Relaxed structures: P63/mmc Hf(10-10) on P-3m1 HfTe2(0001)

7 cells of Hf(10-10) on 8 of HfTe2(0001), with [1-211] along [5-4-10]; the film is strained by +0.7% and −3.4% in the plane and +0.9% along its normal. The learned potential PET-MAD placed the film on the substrate, for up to three pairs of terminations. DFT then relaxed up to 6 Å on each side of the interface, with the rest of the substrate held and the rest of the film rigid, and the same atoms of each slab alone.

The interface (Hf86Te32), relaxed in r2SCAN+rVV10:
118
Lattice="-1.982 10.2989 0 -9.9101 -3.433 0 0 0 38.4" pbc="T T F"
Te -7.931 -2.292 6.952
Te -9.913 1.142 6.952
Te -5.949 1.141 6.952
Te -1.985 1.142 6.952
Te -7.931 4.574 6.952
Te -3.967 4.574 6.952
Te -5.949 8.008 6.952
Te -1.985 8.008 6.952
Hf -7.932 -0.009 8.706
Hf -3.968 -0.009 8.706
Hf -9.914 3.424 8.706
Hf -5.95 3.424 8.706
Hf -1.986 3.424 8.706
Hf -7.932 6.857 8.706
Hf -3.968 6.857 8.706
Hf -1.986 10.29 8.706
Te -9.914 -1.145 10.453
Te -5.95 -1.145 10.453
Te -7.932 2.288 10.453
Te -3.968 2.288 10.453
Te -9.914 5.721 10.453
Te -5.95 5.721 10.453
Te -1.986 5.721 10.453
Te -3.968 9.154 10.453
Te -9.891 1.07 13.72
Te -2.082 1.095 13.716
Te -4.092 4.542 13.731
Te -7.802 4.615 13.719
Te -2.038 7.84 13.736
Te -6.073 8.014 13.749
Te -7.737 -2.324 13.807
Te -5.906 1.302 13.809
Hf -11.842 6.784 15.163
Hf -9.677 3.413 15.32
Hf -7.804 0.034 15.374
Hf -2.129 3.445 15.37
Hf -4.078 -0.055 15.487
Hf -4.272 6.773 15.485
Hf -7.742 6.65 15.748
Hf -6.025 3.57 15.763
Te -9.852 -1.255 16.96
Te -1.975 5.827 16.982
Te -10.062 5.555 17.123
Te -3.901 9.26 17.087
Te -3.854 2.273 17.338
Te -8.058 2.15 17.387
Te -5.979 -1.219 17.479
Te -5.745 5.803 17.693
Hf -8.048 4.67 19.066
Hf -3.797 -0.133 19.222
Hf -9.939 7.311 19.345
Hf -5.879 2.401 19.408
Hf -3.851 7.539 19.354
Hf -9.954 -0.619 19.671
Hf -1.837 5.197 19.686
Hf -6.916 7.437 20.141
Hf -6.864 -0.408 20.351
Hf -0.952 0.047 20.439
Hf -8.843 2.036 20.408
Hf -2.949 2.545 20.39
Hf -10.837 4.506 20.439
Hf -4.967 5.023 20.503
Hf -8.809 5.984 22.024
Hf -4.9 1.051 22.083
Hf -6.938 3.536 22.111
Hf -4.95 8.861 22.063
Hf -8.823 -1.897 22.187
Hf -2.952 6.468 22.227
Hf -0.938 4.002 22.302
Hf -5.898 -1.629 23.137
Hf -7.868 0.826 23.146
Hf -1.923 1.276 23.128
Hf -9.879 3.297 23.15
Hf -1.925 9.16 23.143
Hf -3.93 3.729 23.155
Hf -5.89 6.204 23.172
Hf -9.86 -0.659 24.964
Hf -3.914 -0.168 24.964
Hf -5.896 2.284 24.964
Hf -7.878 4.736 24.964
Hf -1.932 5.226 24.964
Hf -9.86 7.188 24.964
Hf -3.914 7.678 24.964
Hf -6.887 -0.412 25.926
Hf -0.941 0.079 25.926
Hf -8.869 2.041 25.926
Hf -2.923 2.531 25.926
Hf -10.851 4.493 25.926
Hf -4.905 4.983 25.926
Hf -6.887 7.435 25.926
Hf -8.873 -1.884 27.727
Hf -4.909 1.059 27.727
Hf -6.891 3.511 27.727
Hf -0.945 4.001 27.727
Hf -8.873 5.963 27.727
Hf -2.927 6.453 27.727
Hf -4.909 8.906 27.727
Hf -5.897 -1.638 28.73
Hf -7.879 0.814 28.73
Hf -1.933 1.304 28.73
Hf -9.861 3.266 28.73
Hf -3.915 3.756 28.73
Hf -5.897 6.209 28.73
Hf -1.933 9.151 28.73
Hf -9.861 -0.657 30.491
Hf -3.915 -0.167 30.491
Hf -5.897 2.285 30.491
Hf -7.879 4.737 30.491
Hf -1.933 5.228 30.491
Hf -9.861 7.189 30.491
Hf -3.915 7.68 30.491
Hf -6.885 -0.412 31.438
Hf -0.939 0.078 31.438
Hf -8.867 2.04 31.438
Hf -2.921 2.53 31.438
Hf -10.849 4.492 31.438
Hf -4.903 4.982 31.438
Hf -6.885 7.435 31.438

The strained slab of P63/mmc Hf(10-10) alone (Hf70), relaxed in r2SCAN+rVV10:
70
Lattice="-1.982 10.2989 0 -9.9101 -3.433 0 0 0 25.6" pbc="T T F"
Hf -9.863 -0.674 6.831
Hf -3.908 -0.185 6.831
Hf -5.892 2.267 6.83
Hf -7.878 4.72 6.831
Hf -1.923 5.208 6.831
Hf -9.851 7.17 6.831
Hf -3.915 7.663 6.831
Hf -6.885 -0.43 7.747
Hf -0.938 0.06 7.747
Hf -8.865 2.022 7.747
Hf -2.922 2.512 7.747
Hf -10.85 4.475 7.747
Hf -4.903 4.965 7.747
Hf -6.885 7.417 7.747
Hf -8.866 -1.902 9.533
Hf -4.902 1.04 9.533
Hf -6.884 3.493 9.533
Hf -0.938 3.983 9.534
Hf -8.866 5.944 9.534
Hf -2.92 6.435 9.533
Hf -4.902 8.888 9.534
Hf -5.894 -1.656 10.511
Hf -7.875 0.796 10.511
Hf -1.929 1.287 10.511
Hf -9.857 3.248 10.511
Hf -3.912 3.739 10.511
Hf -5.893 6.191 10.512
Hf -1.929 9.133 10.512
Hf -9.855 -0.677 12.327
Hf -3.909 -0.186 12.327
Hf -5.891 2.266 12.327
Hf -7.873 4.718 12.327
Hf -1.927 5.208 12.327
Hf -9.855 7.17 12.327
Hf -3.909 7.661 12.327
Hf -6.882 -0.429 13.289
Hf -0.936 0.061 13.289
Hf -8.864 2.023 13.289
Hf -2.918 2.513 13.289
Hf -10.846 4.475 13.289
Hf -4.9 4.965 13.289
Hf -6.882 7.417 13.289
Hf -8.868 -1.901 15.089
Hf -4.904 1.041 15.089
Hf -6.886 3.493 15.089
Hf -0.94 3.984 15.089
Hf -8.868 5.945 15.089
Hf -2.922 6.436 15.089
Hf -4.904 8.888 15.089
Hf -5.892 -1.656 16.092
Hf -7.874 0.796 16.092
Hf -1.928 1.287 16.092
Hf -9.856 3.248 16.092
Hf -3.91 3.739 16.092
Hf -5.892 6.191 16.092
Hf -1.928 9.133 16.092
Hf -9.856 -0.675 17.854
Hf -3.91 -0.185 17.854
Hf -5.892 2.268 17.854
Hf -7.874 4.72 17.854
Hf -1.928 5.21 17.854
Hf -9.856 7.172 17.854
Hf -3.91 7.662 17.854
Hf -6.88 -0.43 18.8
Hf -0.934 0.061 18.8
Hf -8.862 2.022 18.8
Hf -2.916 2.513 18.8
Hf -10.844 4.474 18.8
Hf -4.898 4.965 18.8
Hf -6.88 7.417 18.8
